Relaxed surfaces of La2SnCaO6 (R3)

Miller indices refer to the conventional cell with roughly a = 5.9 Å, c = 15.3 Å. A slab's termination, or an adsorbate's site, needn't be the most stable one. Unless it was free, the lattice is the bulk crystal's, which may come from another functional.

A (01-12) slab (3 Ca, 6 La, 18 O and 3 Sn atoms), relaxed in r2SCAN with the first 10 atoms held:
30
Lattice="5.9078 0 0 0 6.0854 0 0 0 26.7541" pbc="T T F"
O 2.292 1.354 12.057
La 0 1.887 12.443
O 0.754 4.344 12.375
Ca 2.954 5.094 12.554
O 4.289 3.505 13.615
O 4.78 0.224 13.727
Sn 0 4.661 14.321
La 2.954 1.8 14.444
O 0.864 2.773 14.697
O 1.79 5.667 14.676
O 5.107 4.104 8.052
O 3.722 1.032 8.153
La 3.061 4.89 8.195
Ca 5.751 1.95 8.427
O 1.27 0.372 9.341
O 1.845 3.144 9.461
Sn 2.924 1.468 10.036
La 0.024 4.714 10.173
O 4.747 2.373 10.514
O 3.749 5.59 10.45
O 5.293 4.603 16.378
O 3.773 1.385 16.527
La 2.939 5.034 16.66
Ca 0.03 2.169 16.789
O 1.395 0.541 17.919
O 1.777 3.356 17.986
Sn 3.038 1.762 18.358
O 4.578 2.986 18.746
La 5.812 4.913 18.755
O 3.923 0.039 18.945

A (0001) slab (3 Ca, 6 La, 18 O and 3 Sn atoms), relaxed in r2SCAN with the first 10 atoms held:
30
Lattice="5.9078 0 0 -2.9539 5.1163 0 0 0 29.7094" pbc="T T F"
La 0 3.411 12.86
O 0.754 1.433 13.807
O -2.09 3.746 13.807
O 1.335 5.053 13.807
Ca 2.954 1.705 14.528
Sn 0 0 15.16
O 1.79 0.269 16.192
O 4.78 1.415 16.192
O 2.292 3.432 16.192
La 0 3.411 16.85
La 0 0 7.946
O 3.911 0.257 8.763
O 1.221 1.601 8.763
O 3.73 3.259 8.763
Ca 0 3.411 9.604
Sn 2.954 1.705 10.013
O 2.293 0.039 11.094
O 4.728 1.966 11.094
O 1.842 3.111 11.094
La 0 0 11.855
La 2.954 1.705 17.966
O 0.805 1.986 18.816
O -1.636 3.426 18.816
O 0.831 4.82 18.816
Ca 0 0 19.864
Sn 0 3.411 20.142
O -0.857 1.842 21.183
O 1.788 3.453 21.183
O -0.93 4.938 21.183
La 2.954 1.705 21.831

A (11-20) slab (4 Ca, 8 La, 24 O and 4 Sn atoms), relaxed in r2SCAN with the first 17 atoms held:
40
Lattice="6.0854 0 0 0.3501 8.4742 0 0 0 27.0012" pbc="T T F"
O 1.004 0.654 11.276
Ca 4.744 1.151 11.938
La 1.45 3.041 11.938
La 4.755 5.277 11.938
Sn 1.444 7.155 11.938
O 1.127 5.21 12.692
O 5.641 7.531 12.802
O 3.155 2.212 13.273
O 2.449 7.51 13.728
O 5.959 2.324 13.764
O 4.221 4.891 14.23
La 1.537 1.04 14.892
Sn 4.311 2.918 14.892
Ca 1.876 5.388 14.892
La 4.668 7.278 14.892
O 3.994 0.973 15.646
O 2.423 3.294 15.756
O 5.825 2.217 8.023
O 2.438 7.448 8.126
O 4.253 4.906 8.651
La 4.583 7.205 8.822
La 1.419 0.989 8.986
Sn 4.394 2.95 9.148
Ca 1.919 5.419 9.074
O 3.909 0.944 9.649
O 2.387 3.2 9.71
O 6.336 6.485 10.306
O 3.093 6.526 10.846
O 5.306 3.203 10.943
O 0.291 6.43 16.039
O 5.515 3.265 16.559
O 3.015 6.527 16.821
O 1.107 0.674 17.303
Sn 1.233 7.098 17.683
Ca 4.758 1.219 17.771
La 1.646 3.071 17.919
La 4.718 5.147 17.912
O 1.003 5.208 18.51
O 5.531 7.539 18.473
O 3.724 3.127 18.687

A (11-23) slab (5 Ca, 10 La, 30 O and 5 Sn atoms), relaxed in r2SCAN with the first 15 atoms held:
50
Lattice="6.0854 0 0 2.8677 9.8225 0 0 0 27.8513" pbc="T T F"
O 4.344 0.574 12
La 1.887 1.226 12.386
La 4.668 7.52 12.917
O 7.439 4.654 13.597
O 8.534 8.47 13.628
Ca 5.094 3.843 13.76
O 6.309 1.69 14.031
O 5.641 9.296 14.047
Sn 4.661 0.416 14.08
O 3.505 2.18 14.142
O 4.344 5.904 14.548
La 7.972 6.556 14.934
La 1.8 3.028 15.465
O 4.571 0.161 16.146
O 5.667 3.978 16.177
La 7.289 7.033 7.943
O 5.221 7.676 8.419
O 4.015 3.774 8.679
O 0.399 1.223 8.792
Ca 1.902 2.992 8.795
O 3.027 0.739 9.106
O 7.18 5.207 9.119
O 2.573 8.212 9.059
Sn 4.304 9.365 9.159
La 4.555 5.561 9.852
La 4.709 1.963 10.065
O 2.302 3.159 11.031
O 4.13 9.122 11.151
Ca 7.941 8.306 11.336
O 5.604 3.938 11.359
Sn 7.443 4.897 11.546
O 3.003 6.144 11.54
O 6.319 6.652 11.485
Ca 5.26 9.118 16.273
O 3.535 7.548 16.527
O 2.766 4.783 16.593
Sn 4.652 5.772 16.608
O 6.339 6.99 16.593
O 1.351 1.202 16.978
La 5.075 2.214 17.628
La 8.15 8.409 18.083
O 4.352 5.763 18.647
O 6.103 9.414 18.674
Sn 1.872 1.177 18.939
Ca 2.174 4.633 18.865
O 3.317 2.547 19.022
O 6.689 2.758 19.138
O 7.343 6.749 19.545
O 3.613 9.44 19.566
La 5.273 7.433 19.774
